Relaxed structures: LaAlTe3

In LaAlTe3, one La atom in 5 was replaced by Sr or Ba. All runs used one cell of 25 atoms, in which the atoms and the lattice relaxed.

Sr substituting for La in LaAlTe3 (I-4m2), 1 in 5, relaxed in PBEsol (Quantum ESPRESSO):
{"group": "I-4", "cell": {"a": 9.808, "c": 18.907}, "sites": [["Al", "2b", 0, 0, 0.5], ["Al", "8g", 0.0997, 0.298, 0.002], ["La", "8g", 0.1022, 0.8005, 0.2499], ["Sr", "2d", 0, 0.5, 0.75], ["Te", "2c", 0, 0.5, 0.25], ["Te", "4f", 0, 0.5, 0.5759], ["Te", "8g", 0.101, 0.8027, 0.0807], ["Te", "8g", 0.1013, 0.8042, 0.7505], ["Te", "8g", 0.1222, 0.8121, 0.42]]}

Ba substituting for La in LaAlTe3 (I-4m2), 1 in 5, relaxed in PBEsol (Quantum ESPRESSO):
{"group": "I-4", "cell": {"a": 9.889, "c": 18.922}, "sites": [["Al", "2b", 0, 0, 0.5], ["Al", "8g", 0.1002, 0.2945, 0.005], ["Ba", "2d", 0, 0.5, 0.75], ["La", "8g", 0.1062, 0.7973, 0.2503], ["Te", "2c", 0, 0.5, 0.25], ["Te", "4f", 0, 0.5, 0.569], ["Te", "8g", 0.1007, 0.8095, 0.0813], ["Te", "8g", 0.1015, 0.8138, 0.7525], ["Te", "8g", 0.1321, 0.8186, 0.4203]]}
